Relaxed surfaces of Hf6Zr3N (Cmc21)

Miller indices refer to the conventional cell with roughly a = 9.7 Å, b = 16.7 Å, c = 5.1 Å. A slab's termination, or an adsorbate's site, needn't be the most stable one. Unless it was free, the lattice is the bulk crystal's, which may come from another functional.

A (061) slab with CO added as an adsorbate (CHf48N8OZr24), relaxed in r2SCAN with the first 40 atoms held:
82
Lattice="9.7248 0 0 -4.8624 17.4859 0 0 0 23.7987" pbc="T T F"
Zr 0 11.61 6.299
Hf 0 -0.001 6.439
Hf 1.628 5.836 6.417
Hf 4.862 5.801 6.421
Hf 8.097 5.836 6.417
Zr 3.274 11.695 6.373
Zr 6.451 11.695 6.373
N 4.862 13.278 6.395
Hf -1.592 17.455 6.399
Hf 1.592 17.455 6.399
Zr 0 3.229 6.83
Zr 3.209 3.204 6.825
Zr 6.516 3.204 6.825
Hf 4.862 9.026 6.799
Hf -1.565 9.055 6.805
Hf 1.565 9.055 6.805
Hf -3.326 14.807 6.789
Hf 0 14.825 6.77
Hf 3.326 14.807 6.789
N 0 16.81 7.714
Hf 1.609 1.342 8.728
Hf 4.862 1.286 8.72
Hf 8.116 1.342 8.728
Zr 3.264 7.147 8.734
Zr 6.461 7.147 8.734
Zr 0 7.162 8.698
Hf 4.862 12.973 8.714
Hf -1.598 12.973 8.765
Hf 1.598 12.973 8.765
N 4.862 8.735 8.957
Hf 1.609 4.482 9.143
Hf 8.116 4.482 9.143
Hf 3.264 10.266 9.146
Hf 6.461 10.266 9.146
Hf 4.862 4.459 9.195
Hf 0 10.309 9.173
Zr -1.599 16.121 9.159
Zr 1.599 16.121 9.159
Zr 4.862 16.16 9.167
N 0 12.301 10.153
Hf 4.863 8.455 11.141
Zr 0.001 2.693 11.211
Zr 3.252 2.681 11.201
Zr 6.471 2.686 11.199
Hf -1.598 8.493 11.222
Hf 1.582 8.49 11.206
Hf -3.257 14.336 11.203
Hf 0.001 14.3 11.157
Hf 3.267 14.342 11.202
N 4.86 4.257 11.406
Hf -0.005 5.803 11.648
Hf 3.284 5.826 11.629
Hf 6.434 5.824 11.633
Zr 1.591 11.649 11.649
Hf -0.004 17.459 11.597
Hf 8.115 0.001 11.651
Zr -1.575 11.654 11.671
Zr 4.89 11.663 11.667
Hf -3.258 17.47 11.663
N -0.006 7.81 12.587
Zr 4.837 15.541 13.521
Hf 4.859 3.923 13.566
Hf 1.647 4.034 13.612
Hf 8.079 4.028 13.614
Hf 0.034 9.767 13.588
Hf 3.278 9.751 13.552
Zr -1.534 15.65 13.563
Zr 1.546 15.649 13.557
Hf 6.397 9.76 13.66
Hf 3.296 1.26 13.924
Hf 6.425 1.263 13.927
N 0 17.289 13.947
Zr 4.853 7.102 13.99
Zr -1.591 7.153 13.983
Zr 1.57 7.153 13.994
Hf 0 13.033 13.963
Hf 3.201 12.96 14.015
Hf -0.006 1.117 14.074
C 4.738 11.368 14.126
Hf -3.272 12.913 14.059
N 0.003 3.069 14.324
O 5.922 11.205 15.066
